Relaxed structures: amorphous SiO2/HfO2 with an oxide layer of 50% Ti and 50% Y

Each slab has the added oxide between SiO2 below and HfO2 above. Learned potentials melted, quenched and relaxed it. DFT then relaxed only its middle, for up to 12 steps.

A slab (Hf24O110Si24Ti4Y4), relaxed in r2SCAN:
166
Lattice="10.5 0 0 0 10.5 0 0 0 29" pbc="T T F"
O 7.487 4.775 5.175
O 4.785 4.361 5.284
O 6.222 2.207 5.447
O 2.153 3.563 5.644
O 9.976 4.324 5.608
O 9.567 6.902 5.64
Si 6.265 3.812 5.733
O 0.274 1.742 5.934
Si 8.825 5.439 5.938
O 1.538 8.068 5.86
O 9.984 9.557 6.029
O 6.051 10.086 6.007
O 8.296 1.01 6.101
Si 0.625 3.317 6.178
Si 3.409 4.463 6.167
O 2.889 5.972 6.189
O 4.306 8.141 6.264
Si 6.728 1.001 6.431
Si 10.488 8.053 6.378
Si 9.77 0.587 6.521
Si 2.859 7.511 6.628
Si 5.507 8.925 7.01
O 6.395 3.799 7.354
O 8.242 5.737 7.424
O 6.797 7.999 7.448
O 0.604 3.731 7.732
O 3.838 4.085 7.701
O 0.049 7.833 8.03
O 9.853 0.628 8.128
O 6.477 1.127 8.059
Si 7.15 6.618 8.241
O 2.609 7.785 8.212
O 4.895 9.647 8.328
Si 5.287 4.387 8.363
O 5.663 5.964 8.429
Si 1.285 8.122 9.043
Si 5.526 0.402 9.11
Si 0.813 3.429 9.299
O 1.281 9.706 9.372
Si 0.26 0.459 9.455
O 1.072 1.848 9.559
O 4.403 1.408 9.731
O 5.547 3.761 9.801
O 2.173 4.135 9.766
O 7.553 6.847 9.836
O 10.156 4.072 10.226
O 6.444 10.351 10.316
O 1.324 7.201 10.377
O 9.956 0.253 10.852
O 7.949 3.239 11.044
O 3.634 5.735 11.048
Si 6.44 3.764 11.153
Si 2.752 4.327 11.242
Si 4.392 1.746 11.331
Si 6.866 6.868 11.354
O 5.68 8.057 11.367
Si 2.308 6.619 11.537
Si 9.416 3.672 11.637
O 3.232 2.852 11.745
O 6.356 5.297 11.719
Si 5.848 9.664 11.655
O 4.427 0.175 11.912
O 5.698 2.525 11.934
O 10.339 2.449 12.216
O 1.693 5.2 12.226
Si 10.47 0.846 12.283
O 2.62 7.849 12.517
O 1.497 0.338 12.635
O 7.8 7.187 12.615
O 9.157 4.684 12.838
O 6.735 9.964 12.924
Ti 2.53 9.475 13.347
O 9.565 0.317 13.487
Y 8.186 5.913 14.234
O 4.074 9.708 14.188
Hf 5.943 0.393 14.499
O 5.363 2.208 14.802
O 1.679 8.892 14.907
Si 9.167 0.234 15.043
O 10.253 6.478 15.249
O 7.739 0.871 15.298
O 0.153 3.522 15.414
O 9.249 9.116 15.378
O 2.665 3.673 15.565
Hf 1.232 5.072 15.77
Ti 0.212 8.193 15.786
Ti 1.383 2.151 15.923
Y 4.838 3.832 15.93
O 6.49 5.532 15.93
O 10.292 0.914 16.026
O 5.771 9.852 16.13
O 2.67 0.855 16.177
Y 3.787 8.997 16.247
O 2.721 6.524 16.367
O 0.496 7.89 17.548
O 4.557 2.348 17.735
O 1.232 2.426 17.733
Y 6.441 0.856 17.828
O 0.976 5.127 17.784
O 8.156 7.437 17.831
O 4.712 7.469 17.773
O 8.225 2.22 17.863
O 4.619 4.969 17.922
O 8.255 4.951 18.029
Hf 6.522 6.171 17.982
O 8.332 10.142 17.961
Ti 3.206 6.275 18.135
O 4.321 10.124 18.069
O 1.159 10.379 18.115
Hf 9.824 1.005 18.216
Hf 2.886 1.048 18.318
Hf 9.771 6.312 18.389
O 2.751 7.738 19.245
Hf 8.105 3.497 19.436
Hf 4.707 3.561 19.465
Hf 1.156 3.725 19.461
Hf 4.698 8.797 19.522
Hf 8.085 8.839 19.451
Hf 1.062 8.956 19.492
O 6.361 2.443 19.621
O 9.998 2.493 19.645
O 6.386 7.639 19.59
O 2.858 2.525 19.73
O 6.374 4.979 19.804
O 2.837 5.096 19.778
O 9.866 7.704 19.818
O 6.346 10.146 19.839
O 9.872 10.264 19.945
O 9.986 5.02 19.951
O 2.825 10.222 20.007
O 4.629 3.849 21.577
O 1.127 3.853 21.579
O 8.124 3.851 21.576
O 1.131 9.102 21.583
O 4.625 9.101 21.577
O 8.126 9.1 21.58
O 1.127 1.13 21.775
O 4.625 1.129 21.776
O 8.126 1.127 21.773
O 1.127 6.38 21.773
O 4.627 6.378 21.771
O 8.127 6.379 21.774
Hf 2.875 0.015 22.065
Hf 6.374 0.016 22.061
Hf 9.876 0.017 22.064
Hf 2.877 5.266 22.06
Hf 6.376 5.266 22.06
Hf 9.876 5.267 22.061
Hf 1.126 2.603 23.164
Hf 4.626 2.603 23.164
Hf 8.125 2.604 23.161
Hf 1.128 7.851 23.166
Hf 4.627 7.852 23.162
Hf 8.127 7.852 23.165
O 2.877 3.898 23.535
O 6.376 3.9 23.538
O 9.873 3.899 23.535
O 2.88 9.147 23.541
O 6.374 9.149 23.536
O 9.875 9.148 23.539
O 2.874 1.456 23.59
O 6.376 1.457 23.586
O 9.876 1.458 23.588
O 2.878 6.705 23.586
O 6.377 6.707 23.586
O 9.877 6.707 23.588

A slab (Hf24O110Si24Ti4Y4), relaxed in r2SCAN:
166
Lattice="10.5 0 0 0 10.5 0 0 0 29" pbc="T T F"
O 8.751 1.072 5.169
O 0.899 1.515 5.285
O 9.747 3.645 5.376
O 7.981 8.925 5.446
O 6.188 0.344 5.646
O 3.649 1.097 5.7
O 9.071 6.394 5.653
Si 9.928 2.061 5.756
Si 7.746 10.481 5.886
O 7.373 4.471 6.025
Si 8.949 4.845 6.158
Si 2.13 1.106 6.284
Si 8.864 7.868 6.328
O 10.311 8.581 6.407
Si 5.07 1.144 6.499
O 5.533 2.681 6.665
O 1.906 10.106 6.861
Si 6.373 3.944 7.175
O 9.815 1.931 7.385
O 2.064 2.247 7.417
O 8.029 0.079 7.492
O 5.334 5.141 7.516
Si 0.784 9.171 7.544
O 9.45 4.824 7.715
O 8.181 7.773 7.813
O 4.922 0.519 7.999
O 1.421 7.861 8.229
Si 9.256 0.728 8.324
O 7.304 3.575 8.469
O 10.433 10.126 8.556
O 3.167 4.187 8.666
Si 4.35 5.271 8.785
Si 2.384 2.801 8.881
O 3.718 6.763 8.864
Si 8.473 4.555 9.013
O 3.396 9.424 9.208
Si 7.849 7.46 9.326
Si 2.688 7.971 9.286
Si 4.209 0.311 9.41
O 7.712 5.878 9.508
O 3.317 1.657 9.652
O 0.998 2.849 9.691
O 9.064 1.425 9.752
O 6.516 8.24 9.805
O 5.064 4.936 10.192
O 9.097 7.914 10.239
O 9.271 3.957 10.286
Si 10.074 2.547 10.386
O 5.363 0.036 10.543
O 2.024 8.089 10.781
Si 6.231 9.259 11.051
Si 9.011 8.591 11.698
O 7.717 9.614 11.673
Si 5.281 4.686 11.786
O 1.923 0.213 11.934
O 10.334 2.05 11.885
O 10.409 9.318 11.945
Si 1.521 9.11 11.951
O 6.827 4.494 12.105
O 5.393 8.496 12.184
O 4.412 3.372 12.257
O 4.695 5.998 12.594
Si 1.062 1.368 12.731
O 8.842 7.462 12.845
O 1.974 2.693 13.079
Si 5.305 7.318 13.31
O 2.043 8.425 13.296
Y 8.266 5.209 13.439
Si 3.562 2.82 13.517
O 6.73 6.992 13.992
O 0.409 0.936 14.13
O 3.893 1.308 14.056
O 10.292 4.881 14.461
O 4.357 7.945 14.463
Ti 8.359 8.001 14.69
Si 2.791 8.241 14.723
O 3.67 3.818 14.759
O 7.675 3.654 14.947
O 10.171 8.06 15.028
O 8.091 9.729 15.068
Y 0.429 2.981 15.387
Y 7.343 1.357 15.482
O 2.163 7.016 15.522
O 2.562 9.657 15.522
Ti 3.552 0.755 15.804
Hf 0.345 6.218 15.844
O 8.429 6.335 15.761
O 5.497 5.178 16.017
Y 0.065 10.09 15.95
O 5.307 1.378 16.201
O 9.322 1.594 16.203
O 2.055 1.688 16.201
O 1.706 4.654 16.309
Ti 7.132 4.802 16.346
Ti 3.523 4.692 16.406
O 7.181 3.274 17.604
O 3.694 3.33 17.714
O 10.211 8.607 17.66
O 10.287 5.848 17.765
O 4.142 8.648 17.76
O 7.257 0.762 17.916
O 0.223 3.138 17.863
O 3.87 5.884 17.865
O 7.156 8.4 17.934
O 0.304 0.59 18.042
O 3.647 0.75 17.983
O 7.189 5.858 18.038
Hf 5.444 1.895 18.239
Hf 9.056 1.906 18.298
Hf 5.415 7.317 18.345
Hf 1.93 1.932 18.353
Hf 8.845 7.271 18.362
Hf 0.262 4.671 19.428
Hf 3.646 9.667 19.428
Hf 3.622 4.698 19.511
Hf 0.262 9.623 19.502
Hf 7.191 9.801 19.497
O 5.444 3.408 19.596
O 8.907 3.428 19.622
Hf 7.173 4.506 19.555
O 1.948 8.668 19.557
O 1.984 3.402 19.681
O 5.495 0.669 19.859
O 8.932 0.665 19.909
O 1.908 5.834 19.941
O 5.471 8.614 19.898
O 8.91 8.616 19.86
O 1.959 0.681 19.957
O 5.411 5.934 19.962
O 8.965 5.936 19.959
O 0.198 4.773 21.61
O 3.69 4.765 21.607
O 7.191 4.767 21.605
O 0.19 10.022 21.605
O 3.691 10.017 21.603
O 7.195 10.016 21.603
O 3.692 2.043 21.799
O 7.194 2.043 21.799
O 0.193 2.05 21.796
O 0.194 7.298 21.799
O 3.693 7.292 21.801
O 7.194 7.293 21.8
Hf 1.941 0.932 22.085
Hf 5.442 0.93 22.087
Hf 8.945 0.93 22.088
Hf 1.943 6.18 22.094
Hf 5.443 6.179 22.09
Hf 8.945 6.181 22.089
Hf 0.194 3.516 23.191
Hf 3.692 3.515 23.19
Hf 7.194 3.514 23.188
Hf 0.194 8.768 23.189
Hf 3.694 8.766 23.187
Hf 7.195 8.766 23.188
O 1.941 2.366 23.614
O 5.444 2.366 23.613
O 8.945 2.367 23.616
O 1.943 4.809 23.57
O 5.441 4.808 23.563
O 8.94 4.808 23.56
O 1.943 7.62 23.617
O 5.444 7.617 23.614
O 8.945 7.617 23.616
O 1.942 10.06 23.558
O 5.443 10.058 23.559
O 8.941 10.059 23.563

A slab (Hf24O110Si24Ti4Y4), relaxed in r2SCAN:
166
Lattice="10.5 0 0 0 10.5 0 0 0 30" pbc="T T F"
O 8.5 3.417 5.317
O 6.526 1.433 5.835
Si 7.221 2.867 6.237
O 3.839 0.305 6.405
O 5.876 3.805 6.449
Si 9.366 3.855 6.706
Si 5.399 0.698 6.801
O 0.466 3.497 6.926
O 9.153 5.465 6.859
O 6.089 9.77 7.069
O 1.533 9.385 7.256
O 3.312 3.668 7.55
Si 2.679 0.043 7.553
O 8.234 2.994 7.589
O 7.688 7.738 7.647
O 1.906 1.447 7.785
Si 4.943 3.433 7.76
Si 1.785 3.06 7.851
O 5.182 1.82 7.992
Si 8.811 6.591 7.98
O 10.291 7.312 8.172
Si 6.584 8.789 8.237
Si 1.046 8.331 8.435
O 5.672 4.279 8.94
O 2.461 7.602 8.878
O 5.242 8.067 8.859
O 3.459 9.999 8.899
O 8.081 5.749 9.177
O 1.367 3.552 9.348
O 7.314 9.8 9.285
Si 3.756 8.474 9.43
O 0.505 9.265 9.649
Si 6.956 4.768 9.82
O 7.74 3.55 10.516
O 10.134 2.365 10.901
Si 0.84 3.465 10.88
O 6.2 5.644 10.934
Si 7.535 10.01 10.883
O 3.798 8.592 11.014
Si 10.451 8.972 11.147
O 7.804 1.063 11.214
O 0.148 4.864 11.321
O 8.866 9.205 11.301
Si 8.57 2.478 11.371
O 0.169 7.415 11.523
O 6.268 9.393 11.699
O 2.057 3.142 11.934
O 4.686 3.71 12.225
Si 5.247 5.259 12.163
O 3.908 6.133 12.172
Si 4.709 9.269 12.158
O 0.79 9.909 12.163
Si 10.375 6.073 12.359
O 4.205 0.278 12.51
O 8.608 2.941 12.938
Si 3.274 3.432 12.995
O 8.887 5.951 13.036
O 6.223 5.528 13.433
O 4.399 8.412 13.491
O 0.883 5.994 13.621
Si 0.712 10.379 13.708
O 10.271 1.173 13.835
Hf 3.031 6.605 13.901
Si 3.734 0.613 14.026
O 3.46 2.214 14.088
O 2.968 4.536 14.134
Si 7.603 6.057 14.061
O 2.23 0.025 14.282
Si 8.94 2.03 14.252
O 7.601 1.216 14.617
O 10.481 9.232 14.584
O 7.493 7.533 14.712
O 4.902 0.292 15.122
O 4.299 6.571 15.348
O 7.914 5.152 15.384
O 2.013 7.74 15.357
Y 5.543 8.456 15.428
O 9.484 2.945 15.504
Y 10.395 5.043 15.453
Si 0.608 8.377 15.797
Ti 6.419 1.313 16.085
O 5.789 2.983 16.102
O 10.055 7.142 16.073
Y 2.989 3.391 16.424
O 1.723 5.088 16.495
O 7.465 9.278 16.63
O 1.134 2.166 16.791
Hf 8.173 7.442 16.855
O 8.1 1.378 17.107
Hf 6.505 4.707 17.051
O 6.355 6.714 17.141
O 4.343 8.801 17.143
O 0.826 9.194 17.149
Y 3.099 6.851 17.178
Ti 9.96 2.036 17.284
O 4.433 4.944 17.453
O 5.857 0.666 17.842
O 8.416 5.288 17.792
Hf 7.867 10.271 18.406
O 9.959 0.551 18.619
O 9.044 8.356 18.59
O 3.108 3.111 18.736
O 2.732 0.486 18.799
O 9.727 3.138 18.756
Hf 4.515 9.882 18.785
O 6.24 3.79 18.912
O 2.744 8.4 18.943
Hf 1.161 9.813 19.024
O 6.349 8.995 19.114
Ti 4.133 4.583 19.28
O 2.625 5.708 19.271
Ti 8.786 4.773 19.515
O 10.237 5.713 19.895
O 7.82 1.057 20.074
O 4.801 6.222 20.231
O 7.786 6.234 20.249
O 4.705 1.025 20.314
Hf 2.755 1.956 20.358
Hf 9.909 1.95 20.448
Hf 6.264 2.312 20.351
Hf 9.529 7.504 20.4
Hf 2.96 7.236 20.49
Hf 6.298 7.575 20.483
O 1.018 0.689 20.619
O 0.899 8.42 20.692
O 1.008 3.189 20.908
O 4.425 3.504 20.907
O 8.163 3.488 20.895
O 4.451 8.686 20.878
O 8.014 8.71 21.019
O 2.748 7.487 22.544
O 6.247 7.49 22.548
O 2.746 2.235 22.552
O 6.243 2.239 22.555
O 9.749 2.243 22.551
O 9.747 7.492 22.552
O 2.747 4.761 22.74
O 6.249 4.765 22.742
O 9.746 4.769 22.749
O 2.749 10.014 22.746
O 6.249 10.018 22.741
O 9.749 10.019 22.738
Hf 4.497 3.646 23.034
Hf 0.994 3.65 23.034
Hf 7.998 3.653 23.036
Hf 0.998 8.901 23.03
Hf 4.499 8.9 23.03
Hf 7.999 8.902 23.03
Hf 2.748 0.984 24.137
Hf 6.249 0.984 24.136
Hf 9.749 0.986 24.132
Hf 2.749 6.234 24.127
Hf 6.248 6.237 24.131
Hf 9.748 6.239 24.137
O 0.994 2.278 24.509
O 4.493 2.279 24.512
O 8 2.278 24.506
O 1 7.529 24.503
O 4.497 7.529 24.502
O 7.997 7.531 24.504
O 1 5.088 24.56
O 4.498 5.088 24.554
O 7.996 5.089 24.565
O 0.997 10.336 24.559
O 4.501 10.337 24.558
O 7.999 10.336 24.558

A slab (Hf24O110Si24Ti4Y4), relaxed in r2SCAN:
166
Lattice="10.5 0 0 0 10.5 0 0 0 29" pbc="T T F"
O 1.021 2.878 5.374
O 8.848 3.365 5.354
O 9.662 0.844 5.504
O 3.728 3.622 5.539
O 8.934 8.699 5.501
O 1.872 5.429 5.561
O 8.555 5.945 5.583
O 5.6 1.878 5.842
O 6.349 4.383 5.835
Si 10.038 2.383 5.894
Si 2.183 3.877 5.969
Si 7.954 4.515 6.1
O 3.03 7.819 6.188
Si 8.817 10.15 6.236
Si 5.149 3.364 6.287
Si 9.135 7.288 6.303
O 4.617 9.996 6.356
O 7.244 10.468 6.353
Si 1.817 6.752 6.516
O 0.26 7.228 6.48
Si 5.798 0.552 6.732
Si 4.233 8.568 7.023
O 5.679 7.827 7.218
O 10.024 2.492 7.521
O 2.139 3.711 7.59
O 8.171 4.303 7.715
O 8.223 7.359 7.661
O 9.385 9.998 7.737
O 4.959 3.397 7.915
O 2.187 6.271 8.027
O 5.723 0.973 8.315
Si 6.803 7.678 8.387
Si 9.48 3.697 8.463
O 3.749 8.803 8.537
O 1.15 9.013 8.534
O 0.044 4.913 8.566
Si 1.66 4.864 8.622
Si 10.202 9.527 9.018
Si 5.311 2.335 9.12
O 6.383 6.339 9.171
Si 2.473 8.724 9.447
O 7.009 8.902 9.444
O 6.683 2.664 9.851
O 9.467 8.297 9.864
O 9.117 3.332 9.997
O 2.41 4.825 10.075
O 10.199 0.217 10.186
O 4.171 2.34 10.317
O 2.48 7.417 10.371
O 2.74 9.974 10.398
Si 8.044 8.495 10.664
Si 7.721 3.364 10.838
Si 6.316 6.122 10.763
Si 3.091 6.042 10.949
O 4.72 6.022 11.081
O 7.116 4.816 11.186
O 7.224 7.323 11.426
O 8.494 9.578 11.805
Si 10.003 10.405 11.806
Si 3.983 2.167 11.953
Si 2.449 10.024 11.958
O 0.889 9.61 12.168
O 2.903 1.017 12.289
O 7.867 2.646 12.256
O 2.564 6.008 12.465
O 5.426 1.879 12.586
O 3.27 3.328 12.889
O 3.225 9.053 12.991
O 9.696 0.728 13.13
Si 6.737 2.409 13.429
O 9.304 8.19 14.125
Hf 8.128 10.019 14.069
O 6.384 3.757 14.238
Ti 2.59 5.932 14.229
O 6.489 9.061 14.169
O 7.264 1.284 14.415
Si 2.661 3.042 14.406
O 1.641 4.392 14.631
Ti 2.428 9.02 14.649
O 1.758 1.781 14.757
O 1.62 7.315 14.87
O 4.153 6.159 15.143
O 0.86 9.684 15.18
O 3.852 3.252 15.479
Ti 10.19 8.062 15.561
O 9.842 6.12 15.678
Y 5.573 8.113 15.75
Hf 5.572 4.622 15.803
O 3.611 9.414 15.839
Hf 0.242 0.993 15.921
O 9.911 2.871 15.889
O 6.762 6.275 15.869
O 9.024 9.994 15.897
Ti 0.108 4.552 16.148
O 6.903 4.276 17.309
O 1.526 4.602 17.325
O 1.697 0.869 17.361
Hf 8.044 6.284 17.486
O 9.522 7.933 17.504
O 7.016 8.231 17.499
O 4.431 4.593 17.62
O 1.717 8.107 17.639
O 7.078 0.868 17.678
Y 3.131 2.704 17.727
O 9.488 4.686 17.734
O 4.314 0.868 17.81
O 9.736 0.926 17.767
O 4.411 8.044 17.771
Y 8.308 2.681 17.874
Y 3.019 6.311 17.997
Hf 3.064 9.722 18.04
Hf 8.277 9.795 18.027
O 6.846 6.206 19.087
Hf 0.376 7.956 19.23
Hf 5.719 0.991 19.259
Hf 0.539 1.067 19.314
O 1.553 2.812 19.262
Hf 5.675 4.426 19.277
Hf 0.352 4.559 19.311
Hf 5.731 8.002 19.311
O 6.805 2.759 19.473
O 1.528 6.218 19.508
O 1.61 9.83 19.487
O 6.854 9.717 19.558
O 4.311 2.809 19.67
O 9.587 2.775 19.716
O 9.534 6.325 19.692
O 4.302 9.677 19.728
O 9.547 9.668 19.65
O 4.386 6.249 19.757
O 0.206 1.007 21.366
O 5.459 1.01 21.386
O 0.207 4.502 21.37
O 5.457 4.508 21.385
O 0.207 8.007 21.368
O 5.46 8.004 21.384
O 2.931 1.006 21.573
O 8.178 1.003 21.57
O 2.933 4.502 21.575
O 8.178 4.504 21.563
O 2.934 8.007 21.575
O 8.179 8.003 21.56
Hf 9.296 2.754 21.848
Hf 9.297 6.253 21.848
Hf 9.295 9.753 21.847
Hf 4.049 2.754 21.871
Hf 4.05 6.255 21.868
Hf 4.048 9.757 21.867
Hf 1.454 1.003 22.956
Hf 6.714 1.002 22.967
Hf 1.459 4.501 22.958
Hf 6.714 4.503 22.964
Hf 1.458 8.005 22.955
Hf 6.716 8.001 22.963
O 0.164 2.753 23.323
O 5.42 2.758 23.344
O 0.165 6.255 23.322
O 5.418 6.255 23.344
O 0.162 9.759 23.321
O 5.418 9.757 23.339
O 2.606 2.751 23.392
O 7.862 2.755 23.381
O 2.605 6.254 23.385
O 7.863 6.254 23.379
O 7.862 9.748 23.381
O 2.604 9.754 23.388

A slab (Hf24O110Si24Ti4Y4), relaxed in r2SCAN:
166
Lattice="10.5 0 0 0 10.5 0 0 0 29" pbc="T T F"
O 0.058 4.29 5.118
O 0.013 8.662 5.11
O 9.067 2.102 5.226
O 8.322 10.027 5.189
O 1.52 6.485 5.361
O 8.272 7.332 5.384
O 2.578 8.879 5.45
O 6.614 1.457 5.508
O 2.605 4.09 5.483
O 8.034 4.657 5.58
Si 9.26 3.594 5.787
Si 1.286 8.006 5.838
Si 9.034 8.709 5.759
Si 8.101 0.973 5.862
Si 1.323 4.971 5.858
O 4.821 10.1 5.873
O 4.25 2.17 5.967
O 4.728 7.453 6.004
O 4.949 4.838 6.306
Si 3.943 8.838 6.3
Si 5.319 1.043 6.363
Si 3.852 3.66 6.395
Si 8.076 6.075 6.387
Si 5.199 6.271 7.01
O 6.773 6.34 7.271
O 9.481 3.463 7.404
O 9.126 8.83 7.384
O 8.233 0.871 7.485
O 1.112 4.947 7.486
O 9.29 6.03 7.469
O 1.049 8.034 7.451
O 3.565 8.89 7.879
O 5.707 0.946 7.953
O 3.523 3.583 7.955
Si 10.117 4.784 8.108
Si 10.39 8.672 8.387
O 4.507 6.543 8.457
Si 7.152 0.854 8.704
O 1.491 1.993 8.732
O 0.36 10.154 8.713
Si 4.014 7.938 9.091
Si 2.841 2.865 9.187
O 7.382 9.987 9.528
Si 1.067 0.704 9.678
O 10.035 4.709 9.731
O 10.083 7.759 9.665
O 4.06 1.987 9.786
O 6.815 1.951 9.897
O 2.728 7.662 10.011
O 5.198 8.581 9.986
O 2.438 4.008 10.263
O 2.256 0.101 10.554
Si 6.633 9.01 10.572
Si 5.395 2.342 10.659
O 10.4 1.082 10.767
O 7.654 7.772 10.761
Si 9.257 7.773 11.039
O 5.418 3.874 11.172
Si 9.966 4.802 11.357
Si 2.551 7.514 11.588
Si 2.454 4.481 11.802
O 9.379 6.297 11.789
O 9.588 9.188 11.838
O 9.174 3.585 12.048
O 3.188 5.993 12.035
Si 10.115 0.229 12.112
O 4.98 1.551 12.072
O 0.899 4.804 12.105
O 6.412 9.634 12.066
O 1.099 7.625 12.153
Y 3.243 0.245 12.392
O 3.507 8.499 12.472
O 8.849 0.944 12.802
O 3.129 3.461 12.814
O 0.912 0.355 13.127
Si 8.533 2.522 13.129
O 6.991 2.729 13.079
Hf 5.212 3.49 13.168
Ti 7.05 9.123 13.718
O 8.417 7.928 13.895
Y 0.139 7.252 14.021
Y 3.915 6.985 14.091
O 5.953 7.765 14.144
O 6.357 5.057 14.357
O 9.015 2.682 14.66
Ti 7.521 6.442 14.75
O 3.117 0.026 14.758
O 5.067 2.571 15.001
O 4.003 5.034 15.044
O 9.194 5.706 14.987
O 1.979 6.635 14.952
Ti 1.262 0.115 15.063
O 0.825 4.019 15.127
O 0.509 9.073 15.215
O 6.853 10.053 15.303
Hf 9.553 3.927 16.029
Y 4.807 0.697 16.058
Hf 2.22 4.944 16.057
Hf 5.494 4.168 16.23
O 7.346 7.267 16.392
O 0.947 1.162 16.543
O 7.561 4.532 16.831
Ti 7.21 9.057 16.983
O 3.564 3.781 17.216
O 5.535 9.536 17.403
O 5.807 2.521 17.477
O 0.386 4.401 17.625
O 5.378 5.817 17.639
O 2.325 6.337 17.616
O 9.069 2.457 17.754
O 8.666 9.725 17.827
O 3.704 0.673 18.017
Hf 7.356 6.085 18.231
O 9.268 6.743 18.255
Hf 0.471 1.791 18.383
Hf 3.961 2.587 18.744
Hf 0.644 6.081 18.709
Hf 7.4 2.606 18.781
O 7.082 8.03 18.858
Hf 3.89 6.017 19.046
Hf 4.614 9.804 19.248
O 2.075 2.599 19.289
O 3.954 7.956 19.326
Hf 9.042 8.577 19.423
O 6.001 1.009 19.488
O 0.489 0.323 19.582
O 7.315 4.512 19.594
O 4.733 4.142 19.712
O 0.503 7.922 19.689
O 2.132 5.411 19.898
O 8.077 2.051 20.586
O 0.104 2.607 20.826
O 3.283 10.405 20.758
O 10.35 5.709 20.866
O 8.144 6.878 21
O 4.728 6.092 21.116
O 8.316 9.708 21.056
O 5.632 9.466 21.197
Hf 1.521 0.915 21.397
Hf 1.235 4.261 21.362
Hf 6.219 4.573 21.383
Hf 6.661 0.812 21.465
O 5.524 2.651 21.538
Hf 1.127 7.522 21.619
O 0.669 9.491 21.734
O 2.548 2.811 21.889
Hf 6.799 7.995 22.145
Hf 9.219 2.496 22.308
O 7.852 3.992 22.429
O 2.163 5.717 22.368
Hf 9.007 5.804 22.525
Hf 4.007 9.631 22.6
O 6.729 6.067 22.831
O 2.71 8.045 22.826
Hf 9.392 9.775 22.766
O 0.04 1.047 22.918
Hf 4.017 6.304 22.931
O 8.041 0.953 22.973
Hf 4.134 2.402 22.971
O 10.315 4.185 22.95
O 10.091 7.464 23.011
O 2.812 0.694 23.13
O 5.325 0.712 23.091
O 4.465 4.352 23.445
O 5.096 8.017 23.364
O 7.858 8.753 23.538
